Relaxed structures: C2/m Ga2O3(100) on F-43m InP(110)

4 cells of Ga2O3(100) on 3 of InP(110), with [001] along [001]; the film is strained by +2.7% and +1.4% in the plane and −2.1% along its normal. The learned potential PET-MAD placed the film on the substrate, for up to three pairs of terminations. DFT then relaxed up to 6 Å on each side of the interface, with the rest of the substrate held and the rest of the film rigid, and the same atoms of each slab alone.

The interface (64 Ga, 33 In, 96 O and 33 P atoms), relaxed in r2SCAN+rVV10:
226
Lattice="0 5.886 0 -12.4861 0 0 0 0 60.48" pbc="T T F"
P -10.407 4.235 7.901
P -6.245 4.235 7.901
P -2.083 4.235 7.901
In -8.327 5.468 8.562
In -4.165 5.468 8.562
In -0.003 5.468 8.562
In -10.403 2.93 10.121
In -6.24 2.93 10.121
In -2.079 2.93 10.121
P -12.484 1.466 10.221
P -8.322 1.466 10.221
P -4.16 1.466 10.221
P -10.404 4.383 12.255
P -6.242 4.383 12.255
P -2.08 4.383 12.255
In -12.484 5.865 12.315
In -8.322 5.865 12.315
In -4.16 5.865 12.315
P -8.324 1.472 14.361
P -4.162 1.472 14.361
P 0 1.472 14.361
In -10.405 2.943 14.361
In -6.243 2.943 14.361
In -2.081 2.943 14.361
In -8.324 0 16.442
In -4.162 0 16.442
In 0 0 16.442
P -10.405 4.415 16.442
P -6.243 4.415 16.442
P -2.081 4.415 16.442
P -8.324 1.472 18.523
P -4.162 1.472 18.523
P 0 1.472 18.523
In -10.405 2.943 18.523
In -6.243 2.943 18.523
In -2.081 2.943 18.523
In -8.324 0 20.604
In -4.162 0 20.604
In 0 0 20.604
P -10.405 4.415 20.604
P -6.243 4.415 20.604
P -2.081 4.415 20.604
P -8.324 1.472 22.685
P -4.162 1.472 22.685
P 0 1.472 22.685
In -10.405 2.943 22.685
In -6.243 2.943 22.685
In -2.081 2.943 22.685
P -6.223 4.431 24.742
In -8.33 5.854 24.74
In -4.141 0.02 24.791
In -0.018 0.02 24.786
P -10.426 4.428 24.757
P -2.083 4.413 24.751
P -8.337 1.508 26.772
In -10.398 2.942 26.817
In -6.238 2.886 26.753
P -12.485 1.529 26.865
P -4.15 1.472 26.911
In -2.086 2.988 26.868
In -8.292 5.826 28.715
P -6.355 4.303 28.807
In -4.258 5.676 28.845
In -12.461 5.78 28.795
P -10.343 4.438 28.852
P -2.056 4.397 28.921
O -8.209 5.722 30.938
O -12.038 5.722 30.996
O -4.999 5.741 31.041
O -8.469 2.933 31.21
Ga -10.128 3.911 31.165
Ga -6.894 4.144 31.195
O -11.78 2.952 31.274
O -5.262 3.042 31.363
O -2.31 2.934 31.487
Ga -0.831 4.219 31.461
O -2.3 5.519 31.485
Ga -3.76 4.244 31.612
Ga -11.702 1.285 32.099
Ga -8.439 1.279 32.07
Ga -5.298 1.348 32.116
Ga -2.268 1.28 32.277
O -10.064 1.253 32.991
O -6.885 1.293 33.076
O -10.073 4.329 33.076
O -3.84 1.303 33.238
O -0.679 1.289 33.211
O -6.926 4.351 33.154
O -0.679 4.296 33.362
O -3.839 4.313 33.471
Ga -8.512 4.276 34.115
Ga -11.559 4.271 34.232
Ga -5.46 4.285 34.311
Ga -2.23 4.295 34.369
Ga -10.047 1.402 34.979
Ga -6.939 1.426 35.009
O -8.51 2.631 34.972
Ga -3.83 1.499 35.085
Ga -0.676 1.474 35.071
O -11.554 2.636 35.081
O -8.514 5.875 35.135
O -11.554 0.002 35.182
O -5.437 0.027 35.215
O -2.234 0.048 35.231
O -5.434 2.655 35.156
O -2.24 2.655 35.19
O -10.056 1.214 36.991
O -6.935 1.214 36.991
O -3.813 1.214 36.991
O -0.692 1.214 36.991
O -10.056 4.475 37.084
O -6.935 4.475 37.084
O -3.813 4.475 37.084
O -0.692 4.475 37.084
Ga -11.617 5.678 37.15
Ga -8.496 5.678 37.15
Ga -5.374 5.678 37.15
Ga -2.253 5.678 37.15
Ga -10.056 2.837 37.93
Ga -6.935 2.837 37.93
Ga -3.813 2.837 37.93
Ga -0.692 2.837 37.93
O -11.617 2.786 38.93
O -8.495 2.786 38.93
O -5.374 2.786 38.93
O -2.252 2.786 38.93
O -11.617 5.818 39.064
O -8.495 5.818 39.064
O -5.374 5.818 39.064
O -2.252 5.818 39.064
Ga -10.056 5.767 40.063
Ga -6.935 5.767 40.063
Ga -3.813 5.767 40.063
Ga -0.692 5.767 40.063
Ga -11.617 2.925 40.844
Ga -8.495 2.925 40.844
Ga -5.374 2.925 40.844
Ga -2.252 2.925 40.844
O -10.056 4.128 40.909
O -6.934 4.128 40.909
O -3.813 4.128 40.909
O -0.692 4.128 40.909
O -10.056 1.504 41.003
O -6.934 1.504 41.003
O -3.813 1.504 41.003
O -0.691 1.504 41.003
O -11.617 2.691 42.806
O -8.496 2.691 42.806
O -5.374 2.691 42.806
O -2.253 2.691 42.806
O -11.617 0.066 42.898
O -8.496 0.066 42.898
O -5.374 0.066 42.898
O -2.253 0.066 42.898
Ga -10.057 1.27 42.965
Ga -6.935 1.27 42.965
Ga -3.813 1.27 42.965
Ga -0.692 1.27 42.965
Ga -11.617 4.314 43.745
Ga -8.495 4.314 43.745
Ga -5.374 4.314 43.745
Ga -2.252 4.314 43.745
O -10.056 4.263 44.745
O -6.935 4.263 44.745
O -3.813 4.263 44.745
O -0.692 4.263 44.745
O -10.056 1.409 44.878
O -6.935 1.409 44.878
O -3.813 1.409 44.878
O -0.692 1.409 44.878
Ga -11.617 1.359 45.878
Ga -8.495 1.359 45.878
Ga -5.374 1.359 45.878
Ga -2.252 1.359 45.878
Ga -10.056 4.402 46.659
Ga -6.935 4.402 46.659
Ga -3.813 4.402 46.659
Ga -0.692 4.402 46.659
O -11.617 5.606 46.724
O -8.495 5.606 46.724
O -5.374 5.606 46.724
O -2.252 5.606 46.724
O -11.617 2.981 46.818
O -8.495 2.981 46.818
O -5.374 2.981 46.818
O -2.252 2.981 46.818
O -10.059 4.18 48.61
O -6.937 4.18 48.61
O -3.816 4.18 48.61
O -0.694 4.18 48.61
O -10.06 1.591 48.682
O -6.938 1.591 48.682
O -3.816 1.591 48.682
O -0.695 1.591 48.682
Ga -11.621 2.772 48.806
Ga -8.499 2.772 48.806
Ga -5.378 2.772 48.806
Ga -2.256 2.772 48.806
Ga -10.057 5.827 49.474
Ga -6.935 5.827 49.474
Ga -3.814 5.827 49.474
Ga -0.692 5.827 49.474
O -11.618 5.795 50.444
O -8.496 5.795 50.444
O -5.375 5.795 50.444
O -2.253 5.795 50.444
O -11.617 2.895 50.741
O -8.496 2.895 50.741
O -5.374 2.895 50.741
O -2.253 2.895 50.741
Ga -10.056 2.882 51.762
Ga -6.935 2.882 51.762
Ga -3.813 2.882 51.762
Ga -0.692 2.882 51.762
Ga -11.618 5.817 52.326
Ga -8.496 5.817 52.326
Ga -5.375 5.817 52.326
Ga -2.253 5.817 52.326
O -10.055 1.188 52.571
O -6.933 1.188 52.571
O -3.812 1.188 52.571
O -0.69 1.188 52.571
O -10.057 4.568 52.592
O -6.935 4.568 52.592
O -3.814 4.568 52.592
O -0.692 4.568 52.592

The strained slab of C2/m Ga2O3(100) alone (64 Ga and 96 O atoms), relaxed in r2SCAN+rVV10:
160
Lattice="0 5.886 0 -12.4861 0 0 0 0 34.56" pbc="T T F"
O -11.615 3.019 6.626
O -8.494 3.018 6.624
O -5.373 3.019 6.625
O -2.252 3.019 6.625
O -11.616 5.527 6.609
O -8.494 5.529 6.607
O -5.373 5.528 6.607
O -2.252 5.528 6.608
Ga -10.055 4.276 6.861
Ga -6.934 4.276 6.861
Ga -3.812 4.276 6.861
Ga -0.691 4.276 6.861
Ga -11.616 1.326 7.432
Ga -8.494 1.326 7.432
Ga -5.373 1.326 7.432
Ga -2.251 1.326 7.432
O -10.055 1.313 8.452
O -6.934 1.313 8.452
O -3.812 1.313 8.452
O -0.691 1.313 8.453
O -10.055 4.297 8.74
O -6.933 4.297 8.74
O -3.812 4.298 8.74
O -0.69 4.298 8.74
Ga -11.616 4.265 9.712
Ga -8.494 4.265 9.712
Ga -5.373 4.265 9.712
Ga -2.251 4.265 9.712
Ga -10.055 1.432 10.387
Ga -6.934 1.432 10.387
Ga -3.812 1.432 10.387
Ga -0.691 1.432 10.387
O -11.616 2.615 10.5
O -8.494 2.615 10.5
O -5.373 2.615 10.5
O -2.251 2.615 10.5
O -11.616 0.027 10.572
O -8.494 0.027 10.572
O -5.373 0.027 10.572
O -2.251 0.027 10.572
O -10.055 1.221 12.366
O -6.933 1.221 12.366
O -3.812 1.221 12.366
O -0.69 1.221 12.366
O -10.055 4.482 12.459
O -6.933 4.482 12.459
O -3.812 4.482 12.459
O -0.69 4.482 12.459
Ga -11.616 5.686 12.525
Ga -8.494 5.686 12.525
Ga -5.373 5.686 12.525
Ga -2.251 5.686 12.525
Ga -10.055 2.844 13.305
Ga -6.933 2.844 13.305
Ga -3.812 2.844 13.305
Ga -0.69 2.844 13.305
O -11.615 2.793 14.305
O -8.494 2.793 14.305
O -5.372 2.793 14.305
O -2.251 2.793 14.305
O -11.615 5.825 14.439
O -8.494 5.825 14.439
O -5.372 5.825 14.439
O -2.251 5.825 14.439
Ga -10.055 5.775 15.438
Ga -6.933 5.775 15.438
Ga -3.811 5.775 15.438
Ga -0.69 5.775 15.438
Ga -11.615 2.932 16.219
Ga -8.494 2.932 16.219
Ga -5.372 2.932 16.219
Ga -2.251 2.932 16.219
O -10.055 4.136 16.285
O -6.933 4.136 16.285
O -3.811 4.136 16.285
O -0.69 4.136 16.285
O -10.054 1.512 16.378
O -6.933 1.512 16.378
O -3.811 1.512 16.378
O -0.69 1.512 16.378
O -11.616 2.699 18.181
O -8.494 2.699 18.181
O -5.373 2.699 18.181
O -2.251 2.699 18.181
O -11.616 0.074 18.273
O -8.494 0.074 18.273
O -5.373 0.074 18.273
O -2.251 0.074 18.273
Ga -10.055 1.277 18.34
Ga -6.933 1.277 18.34
Ga -3.812 1.277 18.34
Ga -0.69 1.277 18.34
Ga -11.615 4.321 19.12
Ga -8.494 4.321 19.12
Ga -5.372 4.321 19.12
Ga -2.251 4.321 19.12
O -10.055 4.271 20.12
O -6.933 4.271 20.12
O -3.811 4.271 20.12
O -0.69 4.271 20.12
O -10.055 1.417 20.253
O -6.933 1.417 20.253
O -3.811 1.417 20.253
O -0.69 1.417 20.253
Ga -11.615 1.366 21.253
Ga -8.494 1.366 21.253
Ga -5.372 1.366 21.253
Ga -2.251 1.366 21.253
Ga -10.055 4.41 22.034
Ga -6.933 4.41 22.034
Ga -3.811 4.41 22.034
Ga -0.69 4.41 22.034
O -11.615 5.613 22.099
O -8.494 5.613 22.099
O -5.372 5.613 22.099
O -2.251 5.613 22.099
O -11.615 2.989 22.193
O -8.493 2.989 22.193
O -5.372 2.989 22.193
O -2.25 2.989 22.193
O -10.057 4.188 23.985
O -6.936 4.188 23.985
O -3.814 4.188 23.985
O -0.693 4.188 23.985
O -10.058 1.599 24.058
O -6.936 1.599 24.058
O -3.815 1.599 24.058
O -0.693 1.599 24.058
Ga -11.619 2.78 24.181
Ga -8.497 2.78 24.181
Ga -5.376 2.78 24.181
Ga -2.254 2.78 24.181
Ga -10.055 5.835 24.849
Ga -6.934 5.835 24.849
Ga -3.812 5.835 24.849
Ga -0.691 5.835 24.849
O -11.616 5.802 25.819
O -8.495 5.802 25.819
O -5.373 5.802 25.819
O -2.252 5.802 25.819
O -11.616 2.902 26.116
O -8.494 2.902 26.116
O -5.373 2.902 26.116
O -2.251 2.902 26.116
Ga -10.055 2.889 27.137
Ga -6.933 2.889 27.137
Ga -3.812 2.889 27.137
Ga -0.69 2.889 27.137
Ga -11.616 5.824 27.701
Ga -8.495 5.824 27.701
Ga -5.373 5.824 27.701
Ga -2.252 5.824 27.701
O -10.053 1.196 27.946
O -6.932 1.196 27.946
O -3.81 1.196 27.946
O -0.689 1.196 27.946
O -10.055 4.575 27.967
O -6.934 4.575 27.967
O -3.812 4.575 27.967
O -0.691 4.575 27.967
